Relaxed surfaces of Sc5TeSe5 (C2/m)

Miller indices refer to the conventional cell with roughly a = 12.3 Å, b = 5.6 Å, c = 7.8 Å, beta = 108.0°. A slab's termination, or an adsorbate's site, needn't be the most stable one. Unless it was free, the lattice is the bulk crystal's, which may come from another functional.

A (010) slab with Sc2Se4Te2 beyond the crystal's formula (Sc42Se44Te10), relaxed in r2SCAN:
96
Lattice="7.8 0 0 -0.188 23.337 0 0 0 28.7601" pbc="T T F"
Te -0.181 23.143 7.217
Se 3.869 3.239 7.363
Se 7.704 3.826 7.5
Sc 1.666 2.029 7.781
Sc 6.03 1.952 7.785
Te 1.933 5.803 9.847
Te 5.698 17.599 9.882
Se 1.823 17.6 10.042
Sc 3.963 3.74 10.13
Se 5.75 5.795 10.077
Sc 7.635 3.881 10.249
Se 1.85 9.464 10.18
Se 5.799 9.559 10.179
Se 1.814 13.852 10.237
Se 5.742 13.922 10.243
Sc 7.609 23.153 10.16
Se 1.865 1.91 10.342
Se 5.716 21.274 10.292
Se 1.794 21.357 10.281
Se 5.833 1.801 10.35
Sc 3.911 7.827 10.444
Sc 7.638 7.767 10.418
Sc -0.056 15.614 10.509
Sc 3.709 15.581 10.537
Sc -0.054 19.477 10.596
Sc 3.666 19.524 10.577
Te 3.801 11.677 12.735
Sc 1.902 5.771 12.832
Sc 1.745 9.725 12.813
Se 3.888 3.933 12.919
Sc 5.869 9.709 12.877
Se 7.7 11.678 12.871
Sc 1.733 13.634 12.906
Sc 5.85 13.632 12.872
Se -0.005 3.818 12.967
Se 7.715 7.693 13.003
Se 3.79 7.795 13.021
Sc 5.706 17.552 13.028
Sc 1.922 21.342 13.029
Sc 5.543 21.366 13.024
Te -0.188 23.324 13.044
Sc 2.078 1.935 13.083
Sc 5.713 1.994 13.074
Se -0.107 15.647 13.11
Se 3.81 15.559 13.128
Se 3.722 23.334 13.051
Se 3.712 19.361 13.16
Se 7.628 19.482 13.183
Se 1.887 9.689 15.577
Se 5.804 9.81 15.6
Se 5.705 13.612 15.632
Sc 3.99 3.84 15.686
Sc 7.625 3.899 15.677
Te 1.903 5.847 15.716
Se 5.793 5.838 15.709
Sc 3.972 7.806 15.737
Sc 7.593 7.829 15.731
Sc 3.809 11.62 15.732
Se 1.822 13.524 15.65
Se 5.725 21.376 15.739
Se 5.815 1.902 15.841
Se 1.908 2.017 15.793
Se 1.8 21.479 15.757
Sc 0.001 0.064 15.928
Sc -0.018 15.537 15.854
Sc 3.665 15.539 15.888
Se 1.815 17.493 15.889
Sc -0.03 19.446 15.947
Sc 3.646 19.462 15.883
Te 5.714 17.494 16.025
Sc 5.849 9.648 18.183
Sc 1.769 9.694 18.164
Sc 5.806 13.591 18.223
Sc 1.771 13.558 18.251
Sc 5.605 21.345 18.316
Sc 1.877 21.404 18.342
Se 0.038 3.925 18.418
Se 3.87 4.033 18.41
Sc 2.068 1.953 18.511
Se 7.721 7.814 18.48
Se 3.799 7.897 18.469
Se 3.773 15.249 18.517
Se -0.099 15.319 18.523
Sc 5.74 2.094 18.63
Sc 1.906 6.018 18.6
Se 3.716 19.612 18.582
Se -0.135 19.708 18.58
Se 3.953 0.039 18.683
Se 7.692 11.571 18.718
Te 7.77 0.031 18.913
Te 3.817 11.573 18.878
Sc 0.237 3.805 20.979
Sc 3.673 3.882 20.975
Se 1.999 2.009 21.26
Se 5.834 2.595 21.397
Te 1.896 6.029 21.543

A (010) slab with Sc4Se4Te2 beyond the crystal's formula (Sc44Se44Te10), relaxed in r2SCAN:
98
Lattice="7.8 0 0 -0.188 23.337 0 0 0 25.9881" pbc="T T F"
Te 5.665 17.656 6.974
Te 2.004 5.739 7.117
Se 1.797 17.652 7.22
Se 1.971 1.682 7.441
Se 5.944 2.123 7.383
Se 1.791 13.878 7.421
Se 5.731 13.949 7.438
Se 1.721 21.426 7.486
Se 5.7 21.385 7.5
Sc 3.689 15.621 7.673
Sc -0.074 15.66 7.673
Sc 3.638 19.607 7.741
Sc 7.557 23.283 7.679
Sc 3.703 3.54 7.778
Sc 0.295 3.605 7.796
Sc -0.101 19.541 7.768
Te 3.799 11.581 9.775
Se 7.694 11.61 10.043
Sc 5.686 17.591 10.045
Sc 1.955 5.873 10.057
Sc 1.731 13.635 10.103
Sc 5.836 13.619 10.082
Sc 2.113 1.955 10.235
Sc 5.693 1.998 10.201
Se -0.06 7.776 10.187
Se 3.793 7.883 10.197
Se 0.025 3.859 10.329
Se 3.942 4.001 10.298
Se 3.801 15.554 10.252
Se 7.671 15.644 10.266
Se 3.695 19.392 10.321
Se 7.615 19.513 10.348
Sc 1.913 21.371 10.267
Sc 5.532 21.393 10.277
Se 3.732 23.331 10.289
Te 0 0.01 10.405
Sc 1.746 9.686 10.464
Sc 5.88 9.658 10.45
Sc 3.806 11.706 12.755
Sc 3.972 7.781 12.915
Se 1.819 13.543 12.884
Se 5.702 13.669 12.881
Sc 3.638 15.549 12.942
Se 5.814 1.87 12.959
Se 1.909 1.983 12.96
Sc 3.995 3.846 13.01
Te 1.903 5.834 12.994
Se 5.803 5.834 12.994
Sc 7.611 7.823 12.978
Se 1.897 9.685 13.028
Se 5.792 9.798 13.029
Sc -0.006 15.495 12.981
Se 1.809 17.503 12.994
Te 5.709 17.503 12.994
Sc -0.02 19.457 13.046
Sc 3.624 19.511 13.007
Sc 7.634 3.887 13.073
Se 5.716 21.337 13.107
Se 1.799 21.463 13.104
Sc -0.188 23.3 13.233
Sc 2.06 1.982 15.524
Sc 5.726 2.011 15.538
Te 3.806 11.659 15.583
Se 3.803 15.492 15.64
Se 7.664 7.668 15.69
Se 3.781 7.81 15.659
Se 7.686 11.674 15.699
Sc 1.705 13.634 15.721
Sc 5.886 13.612 15.711
Se -0.077 15.614 15.667
Se 3.747 19.362 15.722
Se 7.617 19.451 15.736
Se 0.013 3.785 15.791
Se 3.866 3.893 15.801
Sc 1.693 9.714 15.753
Sc 5.913 9.67 15.788
Se 3.912 0.059 15.945
Sc 1.851 5.796 15.931
Sc 5.732 17.415 15.943
Sc 1.887 21.371 15.885
Sc 5.582 21.387 15.906
Te 0.007 0.087 16.214
Sc 0.103 8.128 18.21
Sc 3.511 8.064 18.192
Sc -0.019 15.399 18.247
Sc 3.719 15.464 18.22
Sc 3.861 11.723 18.309
Sc 3.692 19.345 18.315
Sc -0.071 19.385 18.315
Se 1.835 9.987 18.547
Se 1.897 13.579 18.502
Se 5.718 13.62 18.488
Se 5.687 21.057 18.55
Se 5.662 9.545 18.605
Se 1.827 21.128 18.567
Se 1.821 17.354 18.768
Te 1.802 5.929 18.871
Te 5.753 17.349 19.014

A (010) slab with ScSe3Te beyond the crystal's formula (Sc36Se38Te8), relaxed in r2SCAN:
82
Lattice="12.2736 0 0 -4.8375 14.831 0 0 0 23.216" pbc="T T F"
Te 3.858 7.346 7.061
Te 1.223 14.77 7.084
Se 4.89 3.687 7.2
Se 2.64 11.008 7.166
Se 9.693 1.09 7.436
Se 1.227 2.497 7.412
Se 0.261 6.405 7.412
Se 6.16 12.412 7.437
Se -2.499 13.823 7.408
Se 8.514 4.798 7.455
Se 7.245 8.56 7.48
Sc 12.222 0.07 7.601
Sc 2.409 4.875 7.621
Sc 3.592 1.302 7.705
Sc 7.341 2.494 7.69
Sc 6.313 6.077 7.742
Sc 5.038 9.993 7.701
Sc 3.713 13.438 7.716
Sc 1.555 8.663 7.776
Te -2.391 7.45 9.975
Sc -2.305 13.454 10.043
Sc 1.261 14.709 10.037
Sc 0.085 6.096 10.109
Sc 7.384 8.749 10.128
Se -3.599 11.119 10.128
Sc 9.768 1.358 10.178
Sc 1.201 2.629 10.212
Se -1.212 3.72 10.155
Sc 8.651 4.825 10.161
Se 2.586 4.943 10.175
Sc 3.703 7.431 10.229
Sc 6.18 12.248 10.193
Se 0.07 12.289 10.199
Te 0.012 0.009 10.342
Se 3.656 1.175 10.303
Se 7.275 2.446 10.272
Se 6.183 6.212 10.33
Se 4.904 9.884 10.315
Se 3.762 13.602 10.304
Se 1.25 8.653 10.352
Sc -1.198 9.997 10.49
Sc 2.498 4.834 12.726
Se 9.811 1.229 12.912
Se 8.669 4.947 12.901
Se 0.049 6.178 12.864
Se 7.39 8.619 12.886
Se 6.298 12.385 12.944
Se -2.357 13.656 12.913
Te 1.287 14.822 12.874
Se 1.23 2.542 13.017
Sc 7.393 2.583 13.023
Sc -2.404 7.4 12.987
Se -1.286 9.888 13.041
Sc 0.098 12.202 13.004
Sc 3.805 13.473 13.038
Se 4.898 3.712 13.088
Sc 6.189 6.082 13.089
Sc 1.214 8.735 13.107
Sc 4.922 10.006 13.055
Se 2.512 11.111 13.061
Sc 0.038 0.122 13.179
Sc 3.605 1.377 13.173
Te 3.691 7.381 13.241
Sc -0.256 6.168 15.44
Sc 9.859 1.393 15.5
Sc 8.535 4.838 15.515
Sc 7.259 8.754 15.474
Sc 6.232 12.337 15.526
Sc -2.292 13.529 15.512
Sc -1.11 9.956 15.595
Sc 1.351 14.761 15.615
Se 6.327 6.271 15.736
Se 3.798 1.008 15.808
Se 7.412 2.419 15.779
Se 1.038 8.426 15.804
Se 5.059 10.033 15.761
Se 0.073 12.334 15.804
Se 3.88 13.741 15.78
Se -3.59 11.144 16.016
Te 0.076 0.061 16.133
Se 10.933 3.823 16.05
Te 9.714 7.485 16.155

A (010) slab with Sc4Se4Te2 beyond the crystal's formula (Sc19Se19Te5), relaxed in r2SCAN:
43
Lattice="7.8 0 0 3.806 11.6685 0 0 0 25.9881" pbc="T T F"
Te 3.812 11.552 7.167
Se 3.871 3.333 7.314
Se 7.716 3.91 7.457
Sc 6.032 2.034 7.728
Sc 1.675 2.102 7.74
Te 9.717 5.898 9.925
Sc 3.954 3.821 10.093
Se 5.774 5.883 10.093
Sc 3.801 11.487 10.118
Sc 7.643 3.956 10.185
Se 5.792 9.67 10.235
Se 5.838 1.853 10.275
Se 1.864 1.951 10.286
Se 9.701 9.585 10.255
Sc 3.943 7.786 10.548
Sc 7.642 7.792 10.565
Se 3.892 3.975 12.827
Se 7.79 3.869 12.864
Te 0 0 12.994
Se 3.9 0 12.994
Sc 2.07 1.957 13.015
Sc 5.703 1.993 12.994
Sc 1.903 5.834 12.994
Sc 5.903 9.676 12.994
Sc 9.536 9.712 12.974
Se 3.816 7.8 13.124
Se 7.714 7.694 13.161
Sc 3.964 3.876 15.423
Sc 7.663 3.882 15.44
Se 1.905 2.083 15.733
Se 9.742 9.717 15.702
Se 5.768 9.815 15.713
Se 5.814 1.999 15.753
Sc 3.963 7.713 15.803
Sc 7.805 0.181 15.87
Se 5.832 5.785 15.895
Sc 7.652 7.848 15.895
Te 1.889 5.77 16.063
Sc 9.931 9.567 18.248
Sc 5.574 9.635 18.26
Se 3.89 7.759 18.531
Se 7.735 8.336 18.674
Te 7.794 0.117 18.821
